Relaxed structures from a DFT study of these cases:
- a regular Si-Si bond with added 2 F near the interface of SiO2 on Si(001) (model 2)
- a regular Si-Si bond near the interface of SiO2 on Si(001) (model 2)

They can include metastable forms and reference structures, such as a clean host or a free molecule. Learned potentials proposed many of the starting structures, and made any amorphous part.

A periodic cell (FH6O84Si167, charge +1), relaxed in r2SCAN:
258
Lattice="12.1738 0 0 0 12.1738 0 0.0833 -0.0539 29.9199" pbc="T T T"
H 12.102 8.176 0.043
Si 9.044 6.946 0.19
Si 7.011 10.746 0.521
Si 4.089 5.24 0.647
O 7.826 7.927 0.647
Si 0.912 0.404 0.802
O 8.576 5.569 0.906
O 3.836 6.789 1.043
H 3.506 1.224 1.106
Si 10.043 3.003 1.071
Si 11.138 7.748 1.071
O 2.024 11.42 1.13
Si 4.892 1.752 1.2
Si 0.005 4.093 1.202
Si 10.889 11.636 1.243
Si 7.287 8.841 1.914
O 2.962 9.094 1.87
Si 6.127 0.046 2.195
Si 8.707 4.583 2.205
Si 1.108 2.329 2.282
Si 4.714 3.75 2.351
Si 12.027 6.063 2.446
Si 3.514 7.642 2.394
Si 10.965 9.643 2.444
Si 2.49 10.557 2.436
Si 9.895 1.142 2.462
Si 6.714 4.265 3.513
Si 5.561 7.997 3.485
Si 7.905 0.654 3.621
Si 8.997 9.186 3.593
Si 4.332 11.489 3.598
Si 2.934 2.996 3.66
Si 1.768 6.671 3.686
Si 10.241 5.454 3.796
Si 0.608 10.204 3.802
Si 11.619 1.801 3.854
Si 6.103 6.121 4.87
Si 3.654 1.156 4.958
Si 7.281 2.473 4.972
Si 2.364 4.83 5.026
Si 9.594 7.347 5.01
Si 4.915 9.706 5.001
Si 8.464 10.983 5.001
Si 10.932 3.646 5.128
Si 12.185 12.083 5.095
Si 1.199 8.421 5.155
Si 5.464 1.823 6.337
Si 4.264 5.474 6.279
Si 1.861 0.523 6.373
Si 9.082 3.026 6.41
Si 0.58 4.258 6.447
Si 7.821 6.701 6.384
Si 11.45 7.895 6.387
Si 3.083 9.088 6.395
Si 6.678 10.353 6.392
Si 10.308 11.524 6.386
Si 6.075 0.008 7.728
Si 9.704 1.177 7.738
Si 1.179 2.35 7.699
Si 4.853 3.664 7.694
Si 8.457 4.869 7.742
Si 3.668 7.255 7.729
Si 12.061 6.083 7.75
Si 7.258 8.525 7.757
Si 10.918 9.718 7.772
Si 2.467 10.914 7.769
Si 3.013 2.957 9.019
Si 1.749 6.752 9.027
Si 7.899 0.573 9.103
Si 11.544 1.75 9.098
Si 6.66 4.233 9.124
Si 10.271 5.455 9.137
Si 5.443 7.927 9.134
Si 9.09 9.115 9.12
Si 0.61 10.319 9.109
Si 4.277 11.581 9.118
Si 2.002 4.728 10.14
Si 10.822 3.554 10.428
Si 3.639 1.208 10.502
Si 7.255 2.372 10.461
Si 6.196 6.135 10.461
Si 9.749 7.325 10.486
Si 1.23 8.527 10.514
Si 4.878 9.773 10.493
Si 8.523 10.945 10.489
Si 12.18 12.122 10.504
F 3.25 5.114 11.314
Si 9.056 2.937 11.829
Si 0.434 4.194 11.771
Si 1.841 0.555 11.872
Si 5.472 1.798 11.872
Si 7.971 6.751 11.888
Si 11.555 7.947 11.857
Si 3.065 9.19 11.865
Si 6.703 10.378 11.852
Si 10.359 11.501 11.873
Si 4.702 5.628 12.151
Si 1.259 2.445 13.122
Si 8.529 4.823 13.119
Si 12.142 6.076 13.118
Si 9.722 1.133 13.221
Si 7.382 8.626 13.243
Si 5.022 3.623 13.299
Si 3.758 7.441 13.258
Si 10.995 9.729 13.33
Si 6.044 12.137 13.278
Si 2.442 10.946 13.354
Si 1.833 6.725 14.382
Si 11.619 1.799 14.457
Si 3.092 3.066 14.5
Si 10.307 5.43 14.483
Si 7.89 0.519 14.617
Si 6.836 4.259 14.632
Si 5.588 8.027 14.605
Si 9.166 9.175 14.728
Si 0.617 10.347 14.77
Si 4.279 11.511 14.761
Si 2.568 4.991 15.716
Si 11.002 3.6 15.793
Si 7.455 2.418 15.921
Si 6.391 6.22 15.871
Si 9.437 7.12 15.892
Si 12.176 0.145 16.024
Si 3.679 1.3 15.957
Si 1.183 8.347 15.97
Si 4.889 9.62 16.186
Si 8.514 10.993 16.182
O 7.911 6.665 16.477
Si 0.634 4.487 16.972
Si 4.243 6.048 17.059
Si 11.517 7.296 17.143
Si 5.575 1.991 17.218
Si 9.407 2.598 17.228
Si 10.14 0.271 17.271
Si 3.229 8.238 17.312
Si 1.818 0.915 17.351
O 12.149 5.86 17.616
Si 6.786 9.986 17.591
O 5.321 3.355 18.063
H 2.199 11.953 18.228
O 5.979 0.859 18.299
Si 1.473 2.995 18.531
O 11.361 8.112 18.529
O 9.197 3.392 18.669
Si 4.277 4.405 18.72
O 2.989 8.53 18.911
O 2.903 3.603 19.055
Si 6.03 11.617 19.065
O 9.893 10.163 19.198
O 8.859 7.829 19.415
Si 7.309 8.388 19.375
Si 10.499 11.647 19.431
O 6.265 7.132 19.504
Si 10.257 8.643 19.563
O 4.54 11.327 19.64
O 0.472 2.901 19.799
O 12.07 11.663 19.874
O 4.902 4.933 20.11
Si 8.93 3.225 20.266
O 7.059 11.723 20.313
O 7.909 1.997 20.488
Si 2.937 8.321 20.523
H 7.111 9.198 20.598
O 9.655 0.08 20.674
Si 5.395 6.368 20.666
O 2.337 0.017 20.803
O 10.326 2.887 21.002
O 8.261 4.517 20.983
O 4.078 7.26 20.996
O 1.443 7.889 20.957
O 10.982 8.655 20.993
Si 3.658 11.256 20.992
Si 8.132 0.498 21.053
Si 11.912 2.735 21.224
O 3.237 9.725 21.244
Si 0.765 12.084 21.192
Si 12.199 7.889 21.741
O 0.177 1.289 21.79
O 11.71 6.353 21.801
O 6.33 6.012 21.945
O 4.56 11.72 22.238
O 0.171 3.839 22.3
Si 7.352 4.796 22.314
O 0.671 10.947 22.307
H 7.962 0.408 22.504
O 6.59 3.421 22.74
Si 12.024 5.273 22.95
O 0.116 8.606 23.2
O 8.256 5.223 23.591
Si 12.224 10.186 23.573
O 4.957 1.586 23.748
O 1.16 5.798 23.713
Si 4.593 0.019 23.778
O 10.713 10.736 23.781
O 10.828 5.276 24.016
Si 6.116 2.644 24.085
O 3.134 11.918 24.424
Si 9.437 4.775 24.615
O 5.706 11.413 24.635
O 9.554 3.161 24.721
O 7.333 1.84 24.807
O 8.201 10.637 24.754
O 5.601 6.357 24.942
O 6.31 8.884 24.939
O 0.96 10.481 24.886
O 3.241 5.197 25.001
Si 9.723 11.085 25.014
O 5.509 3.746 25.087
O 9.667 0.526 25.226
Si 1.66 5.396 25.181
Si 6.724 10.393 25.339
Si 8.832 1.902 25.428
Si 4.748 5.096 25.491
Si 2.385 10.973 25.494
O 0.974 3.97 25.589
Si 6.045 7.603 25.868
O 3.316 9.705 25.874
O 9.214 5.443 26.076
O 1.293 6.608 26.197
O 10.298 10.164 26.212
O 2.907 2.447 26.559
O 7.385 7.243 26.698
O 0.444 1.547 26.798
Si 1.369 2.903 26.751
O 4.862 7.907 26.928
O 2.147 11.745 26.892
O 8.749 2.222 27.009
O 6.675 10.533 26.973
O 4.728 5.164 27.109
H 3.617 2.659 27.174
Si 8.277 6.022 27.259
Si 3.731 8.993 27.278
O 12.018 8.496 27.486
Si 1.094 7.427 27.581
Si 11.122 9.864 27.557
Si 0.889 0.226 27.659
O 7.303 4.816 27.757
O 11.991 11.206 27.842
O 2.426 8.293 27.926
O 5.428 2.919 28.07
O 1.116 3.689 28.127
Si 5.768 4.512 28.142
O 5.497 0.294 28.246
O 4.412 10.054 28.311
Si 5.825 10.867 28.339
O 9.267 0.141 28.48
Si 8.861 1.71 28.52
O 9.147 6.595 28.506
O 0.914 6.279 28.731
O 9.996 9.774 28.749
Si 5.855 1.672 29.025
O 1.248 0.746 29.157
O 7.447 1.811 29.295
Si 1.297 4.781 29.279
O 9.868 2.636 29.383
O 5.481 5.122 29.605
Si 9.379 11.081 29.563
O 2.868 4.701 29.736

A periodic cell (FH6O84Si167, charge +1), relaxed in r2SCAN:
258
Lattice="12.1738 0 0 0 12.1738 0 0.0833 -0.0539 29.9199" pbc="T T T"
H 12.132 8.159 0.041
Si 9.072 6.93 0.192
Si 7.035 10.725 0.516
Si 4.115 5.225 0.651
O 7.855 7.908 0.661
Si 0.942 0.387 0.798
O 8.619 5.553 0.916
O 3.871 6.774 1.047
H 3.535 1.21 1.118
Si 10.071 2.991 1.073
Si 11.166 7.73 1.066
O 2.056 11.403 1.122
Si 4.921 1.74 1.204
Si 0.033 4.079 1.199
Si 10.924 11.618 1.235
Si 7.32 8.824 1.927
O 2.988 9.071 1.864
Si 6.16 0.029 2.187
Si 8.742 4.571 2.219
Si 1.137 2.314 2.28
Si 4.744 3.738 2.355
Si 12.055 6.047 2.445
Si 3.544 7.625 2.398
Si 10.993 9.625 2.436
Si 2.519 10.537 2.427
Si 9.944 1.126 2.457
Si 6.743 4.255 3.519
Si 5.589 7.977 3.494
Si 7.957 0.627 3.595
Si 9.04 9.165 3.607
Si 4.365 11.461 3.582
Si 2.962 2.98 3.658
Si 1.796 6.653 3.685
Si 10.281 5.439 3.812
Si 0.635 10.182 3.792
Si 11.656 1.797 3.864
Si 3.689 1.127 4.932
Si 7.357 2.446 4.936
Si 6.128 6.105 4.891
Si 2.395 4.813 5.028
Si 9.642 7.329 5.036
Si 4.94 9.688 5.004
Si 8.501 10.972 5
Si 0.034 12.058 5.08
Si 10.981 3.642 5.158
Si 1.221 8.402 5.151
Si 1.896 0.479 6.343
Si 5.549 1.75 6.261
Si 4.281 5.447 6.298
Si 9.117 3.021 6.421
Si 7.856 6.685 6.396
Si 11.503 7.871 6.426
Si 3.103 9.054 6.39
Si 6.715 10.327 6.385
Si 10.338 11.524 6.393
Si 0.636 4.262 6.482
Si 4.975 3.579 7.601
Si 1.207 2.301 7.673
Si 6.119 12.149 7.72
Si 9.744 1.184 7.758
Si 8.488 4.86 7.763
Si 12.133 6.077 7.83
Si 3.682 7.245 7.758
Si 7.284 8.51 7.762
Si 10.933 9.717 7.777
Si 2.482 10.882 7.762
Si 3.212 2.601 8.798
Si 7.927 0.571 9.108
Si 11.582 1.788 9.126
Si 6.675 4.22 9.13
Si 1.776 6.856 9.132
Si 5.471 7.895 9.131
Si 9.102 9.119 9.125
Si 0.597 10.381 9.108
Si 4.321 11.487 9.093
Si 10.297 5.474 9.159
F 2.82 4.029 9.726
Si 12.175 -0.016 10.521
Si 3.706 1.081 10.501
Si 7.299 2.377 10.466
Si 10.937 3.625 10.461
Si 6.082 6.087 10.477
Si 9.709 7.326 10.501
Si 1.182 8.636 10.546
Si 4.883 9.716 10.505
Si 8.523 10.942 10.496
Si 2.292 5.315 10.79
Si 9.117 2.971 11.823
Si 1.843 0.583 11.876
Si 5.488 1.808 11.866
Si 0.511 4.301 11.892
Si 4.304 5.588 11.938
Si 7.892 6.734 11.862
Si 11.512 7.971 11.878
Si 3.036 9.228 11.887
Si 6.693 10.377 11.855
Si 10.348 11.516 11.884
Si 8.489 4.835 13.105
Si 9.703 1.149 13.223
Si 1.255 2.463 13.157
Si 4.883 3.669 13.195
Si 12.068 6.136 13.212
Si 3.682 7.428 13.233
Si 7.343 8.613 13.238
Si 6.026 12.143 13.276
Si 10.96 9.746 13.352
Si 2.422 10.98 13.376
Si 1.782 6.775 14.429
Si 11.593 1.806 14.458
Si 3.074 3.058 14.53
Si 6.729 4.284 14.545
Si 10.226 5.446 14.517
Si 7.863 0.534 14.614
Si 5.526 8.014 14.572
Si 9.119 9.178 14.733
Si 0.587 10.366 14.787
Si 4.264 11.528 14.773
Si 2.532 5.004 15.715
Si 10.963 3.609 15.791
Si 6.331 6.221 15.847
Si 7.389 2.459 15.869
Si 9.374 7.131 15.919
Si 12.138 0.161 16.034
Si 3.66 1.302 15.987
Si 1.142 8.382 16.022
Si 4.858 9.613 16.164
Si 8.474 11.001 16.18
O 7.84 6.67 16.479
Si 0.6 4.491 16.968
Si 4.205 6.053 17.058
Si 5.559 2.007 17.224
Si 9.344 2.614 17.203
Si 11.47 7.302 17.168
Si 10.092 0.286 17.27
Si 3.206 8.252 17.322
Si 1.786 0.915 17.359
O 12.112 5.863 17.609
Si 6.747 9.983 17.583
O 5.307 3.359 18.091
H 2.153 11.951 18.239
O 6.019 0.871 18.278
Si 1.446 2.999 18.526
O 11.319 8.078 18.576
O 9.136 3.395 18.652
Si 4.251 4.414 18.724
O 3.005 8.551 18.924
O 2.876 3.608 19.046
Si 6.014 11.63 19.051
O 9.886 10.169 19.191
Si 7.263 8.4 19.386
Si 10.475 11.659 19.43
O 6.231 7.134 19.512
O 8.815 7.854 19.458
Si 10.223 8.652 19.592
O 4.514 11.384 19.623
O 0.452 2.903 19.797
O 12.047 11.678 19.872
O 4.854 4.947 20.123
Si 8.894 3.227 20.254
O 7.043 11.717 20.302
O 7.882 1.996 20.494
Si 2.932 8.349 20.534
H 7.036 9.216 20.6
O 9.632 0.08 20.68
Si 5.364 6.376 20.679
O 2.315 0.043 20.803
O 10.299 2.895 20.975
O 8.233 4.52 20.974
O 4.058 7.279 21.025
O 1.428 7.935 20.951
O 10.953 8.677 21.021
Si 3.645 11.292 20.983
Si 8.106 0.495 21.052
Si 11.882 2.741 21.216
O 3.242 9.757 21.243
Si 0.743 12.098 21.191
Si 12.188 7.911 21.743
O 0.143 1.297 21.792
O 11.718 6.369 21.796
O 6.306 6.011 21.952
O 4.556 11.758 22.222
O 0.138 3.846 22.292
Si 7.338 4.8 22.313
O 0.665 10.955 22.302
H 7.928 0.399 22.502
O 6.586 3.424 22.751
Si 12.02 5.284 22.943
O 0.119 8.614 23.207
O 8.256 5.228 23.582
Si 12.227 10.195 23.574
O 1.166 5.787 23.705
Si 4.598 0.023 23.771
O 4.961 1.589 23.769
O 10.717 10.744 23.781
O 10.827 5.297 24.013
Si 6.122 2.645 24.098
O 3.142 11.913 24.418
Si 9.437 4.783 24.606
O 5.712 11.4 24.613
O 9.559 3.168 24.712
O 7.341 1.843 24.817
O 8.21 10.64 24.755
O 6.325 8.877 24.935
O 0.965 10.489 24.886
O 3.249 5.197 25.001
O 5.612 6.351 24.951
Si 9.73 11.091 25.015
O 5.518 3.745 25.104
O 9.676 0.532 25.226
Si 1.665 5.39 25.174
Si 6.73 10.39 25.33
Si 8.845 1.909 25.427
Si 4.753 5.095 25.499
Si 2.395 10.971 25.49
O 0.982 3.965 25.587
Si 6.057 7.601 25.871
O 3.323 9.7 25.87
O 9.216 5.447 26.069
O 1.297 6.604 26.188
O 10.309 10.169 26.211
O 2.921 2.438 26.537
Si 1.386 2.896 26.743
O 7.393 7.245 26.709
O 0.459 1.541 26.799
O 4.871 7.906 26.927
O 2.164 11.742 26.89
O 8.776 2.227 27.01
O 6.677 10.531 26.964
O 4.728 5.16 27.118
H 3.633 2.641 27.153
Si 8.284 6.018 27.258
Si 3.738 8.99 27.274
O 12.027 8.488 27.482
Si 1.104 7.419 27.574
Si 11.136 9.86 27.552
Si 0.907 0.22 27.657
O 7.31 4.809 27.747
O 12.01 11.198 27.842
O 2.435 8.287 27.921
O 5.439 2.908 28.066
O 1.151 3.679 28.124
Si 5.778 4.501 28.139
O 5.513 0.284 28.254
O 4.42 10.049 28.31
Si 5.836 10.857 28.336
O 9.285 0.138 28.482
Si 8.881 1.708 28.519
O 9.158 6.579 28.509
O 0.934 6.267 28.724
O 10.012 9.767 28.746
Si 5.872 1.666 29.024
O 1.272 0.738 29.155
O 7.465 1.81 29.289
Si 1.321 4.772 29.275
O 9.887 2.631 29.387
O 5.505 5.104 29.607
Si 9.4 11.075 29.561
O 2.889 4.694 29.742

A periodic cell (FH6O84Si167, net moment 1 μB), relaxed in r2SCAN:
258
Lattice="12.1738 0 0 0 12.1738 0 0.0833 -0.0539 29.9199" pbc="T T T"
H 12.108 8.167 0.049
Si 9.055 6.94 0.203
Si 7.02 10.743 0.53
Si 4.1 5.236 0.661
O 7.837 7.924 0.653
Si 0.926 0.402 0.81
O 8.59 5.565 0.922
H 3.519 1.223 1.105
Si 10.056 3.002 1.084
O 3.847 6.785 1.052
Si 11.149 7.744 1.083
O 2.034 11.412 1.128
Si 4.903 1.755 1.208
Si 0.019 4.09 1.214
Si 10.901 11.636 1.246
Si 7.297 8.835 1.926
O 2.967 9.085 1.873
Si 6.139 0.049 2.199
Si 8.724 4.58 2.225
Si 1.125 2.325 2.293
Si 4.728 3.749 2.365
Si 3.524 7.638 2.407
Si 10.972 9.644 2.45
Si 2.499 10.552 2.44
Si 9.915 1.14 2.471
Si 12.041 6.06 2.458
Si 6.73 4.263 3.529
Si 5.573 7.99 3.5
Si 7.925 0.652 3.621
Si 9.01 9.18 3.61
Si 4.343 11.488 3.595
Si 2.947 2.994 3.675
Si 1.779 6.665 3.701
Si 10.26 5.448 3.818
Si 0.614 10.209 3.809
Si 11.637 1.805 3.87
Si 6.108 6.113 4.89
Si 3.67 1.147 4.963
Si 7.305 2.462 4.977
Si 2.383 4.828 5.045
Si 9.61 7.341 5.032
Si 4.928 9.711 5.001
Si 8.477 10.984 5.01
Si 0.032 12.086 5.114
Si 10.966 3.648 5.16
Si 1.206 8.424 5.158
Si 5.487 1.804 6.329
Si 4.274 5.467 6.31
Si 1.878 0.547 6.397
Si 9.1 3.026 6.421
Si 7.832 6.69 6.407
Si 11.469 7.891 6.413
Si 3.088 9.102 6.385
Si 6.694 10.344 6.401
Si 10.32 11.533 6.399
Si 0.61 4.268 6.492
Si 6.084 -0.006 7.732
Si 4.863 3.605 7.708
Si 3.643 7.288 7.744
Si 9.716 1.183 7.761
Si 1.212 2.362 7.753
Si 8.478 4.856 7.767
Si 12.092 6.096 7.8
Si 7.266 8.521 7.772
Si 10.923 9.723 7.781
Si 2.47 10.915 7.769
Si 7.905 0.57 9.112
Si 11.554 1.778 9.118
Si 3.025 2.913 9.109
Si 6.671 4.23 9.133
Si 1.724 6.785 9.112
Si 5.455 7.909 9.143
Si 9.098 9.114 9.129
Si 0.606 10.352 9.112
Si 4.292 11.54 9.121
F 4.025 5.395 9.223
Si 10.288 5.46 9.154
Si 2.647 4.931 10.303
Si 3.667 1.147 10.507
Si 7.301 2.384 10.466
Si 10.973 3.617 10.464
Si 6.109 6.094 10.514
Si 9.728 7.317 10.499
Si 1.193 8.571 10.527
Si 4.878 9.741 10.499
Si 8.521 10.939 10.496
Si 12.185 12.145 10.513
Si 0.667 4.281 11.732
Si 9.127 2.968 11.817
Si 1.854 0.551 11.892
Si 5.487 1.794 11.873
Si 4.293 5.488 11.926
Si 7.921 6.739 11.871
Si 11.534 7.95 11.873
Si 3.046 9.179 11.874
Si 6.698 10.367 11.857
Si 10.361 11.502 11.876
Si 1.273 2.466 13.111
Si 8.518 4.83 13.101
Si 12.149 6.063 13.109
Si 9.725 1.143 13.21
Si 4.926 3.644 13.219
Si 3.691 7.352 13.193
Si 7.36 8.604 13.24
Si 10.974 9.727 13.341
Si 6.043 12.131 13.271
Si 2.432 10.933 13.362
Si 11.618 1.807 14.439
Si 1.792 6.745 14.401
Si 3.084 3.032 14.516
Si 10.29 5.431 14.465
Si 5.529 7.976 14.541
Si 7.882 0.524 14.608
Si 6.763 4.264 14.556
Si 9.141 9.171 14.729
Si 0.602 10.343 14.78
Si 4.275 11.502 14.759
Si 2.551 4.982 15.697
Si 10.989 3.604 15.772
Si 6.365 6.206 15.831
Si 7.42 2.444 15.871
Si 9.415 7.112 15.885
Si 12.166 0.151 16.012
Si 3.674 1.278 15.973
Si 1.15 8.349 15.999
Si 4.868 9.582 16.141
Si 8.498 10.993 16.173
O 7.882 6.651 16.451
Si 0.622 4.475 16.957
Si 4.226 6.035 17.039
Si 5.574 1.989 17.21
Si 9.374 2.608 17.194
Si 11.49 7.277 17.157
Si 10.122 0.281 17.254
Si 3.214 8.227 17.303
Si 1.805 0.899 17.355
O 12.133 5.84 17.614
Si 6.757 9.968 17.564
O 5.319 3.339 18.083
H 2.16 11.936 18.242
O 6.027 0.857 18.275
Si 1.464 2.987 18.517
O 11.33 8.049 18.57
O 9.165 3.386 18.651
Si 4.266 4.4 18.706
O 3.003 8.528 18.91
O 2.893 3.595 19.045
Si 6.028 11.613 19.038
O 9.917 10.161 19.172
Si 7.272 8.398 19.372
Si 10.499 11.653 19.41
O 6.247 7.125 19.503
O 8.825 7.855 19.46
Si 10.239 8.643 19.578
O 4.532 11.37 19.628
O 0.472 2.904 19.797
O 12.068 11.674 19.871
O 4.872 4.934 20.108
Si 8.914 3.217 20.247
O 7.061 11.705 20.289
O 7.901 1.986 20.49
Si 2.939 8.332 20.518
H 7.036 9.208 20.588
O 9.652 0.069 20.663
Si 5.376 6.364 20.662
O 2.333 0.033 20.811
Si 8.126 0.481 21.036
O 10.315 2.888 20.979
O 8.248 4.508 20.973
O 4.068 7.265 21.011
O 1.439 7.917 20.957
O 10.968 8.676 21.01
Si 3.659 11.275 20.981
Si 11.9 2.741 21.212
O 3.247 9.74 21.23
Si 0.758 12.096 21.189
Si 12.195 7.908 21.739
O 0.165 1.298 21.791
O 11.713 6.369 21.802
O 6.314 6 21.941
O 4.563 11.731 22.231
O 0.147 3.847 22.294
Si 7.345 4.791 22.305
O 0.668 10.959 22.306
H 7.95 0.381 22.486
O 6.593 3.415 22.745
Si 12.018 5.282 22.946
O 0.12 8.616 23.204
O 8.254 5.225 23.58
Si 12.226 10.196 23.573
O 1.158 5.793 23.713
Si 4.598 0.018 23.773
O 4.962 1.585 23.758
O 10.715 10.745 23.784
O 10.823 5.291 24.015
Si 6.119 2.644 24.092
O 3.14 11.918 24.422
Si 9.431 4.783 24.609
O 5.71 11.406 24.628
O 9.552 3.168 24.717
O 7.334 1.845 24.822
O 8.206 10.641 24.76
O 6.319 8.883 24.944
O 0.963 10.491 24.887
O 3.243 5.206 25.003
O 5.608 6.357 24.951
Si 9.727 11.091 25.019
O 5.507 3.749 25.088
O 9.67 0.533 25.229
Si 1.66 5.399 25.183
Si 6.728 10.394 25.342
Si 8.838 1.91 25.434
Si 4.748 5.099 25.496
Si 2.389 10.978 25.494
O 0.978 3.973 25.594
Si 6.05 7.605 25.876
O 3.318 9.708 25.876
O 9.206 5.45 26.071
O 1.292 6.613 26.196
O 10.305 10.169 26.214
O 2.915 2.455 26.555
O 7.386 7.248 26.712
O 0.453 1.551 26.805
Si 1.377 2.908 26.758
O 4.862 7.91 26.93
O 2.156 11.752 26.891
O 8.77 2.232 27.014
O 6.676 10.535 26.974
O 4.726 5.164 27.113
H 3.625 2.655 27.175
Si 8.277 6.021 27.267
Si 3.733 8.998 27.281
O 12.021 8.497 27.488
Si 1.097 7.428 27.585
Si 11.127 9.868 27.561
Si 0.899 0.229 27.665
O 7.3 4.813 27.752
O 12.002 11.207 27.84
O 2.428 8.298 27.926
O 5.428 2.917 28.07
O 1.128 3.693 28.133
Si 5.766 4.51 28.147
O 5.507 0.295 28.25
O 4.417 10.058 28.312
Si 5.834 10.868 28.348
O 9.271 0.146 28.483
Si 8.872 1.716 28.527
O 9.149 6.584 28.515
O 0.924 6.277 28.731
O 10.001 9.78 28.749
Si 5.86 1.675 29.032
O 1.261 0.745 29.161
O 7.453 1.823 29.289
Si 1.307 4.781 29.292
O 9.878 2.638 29.392
O 5.488 5.122 29.608
Si 9.386 11.087 29.571
O 2.88 4.703 29.739
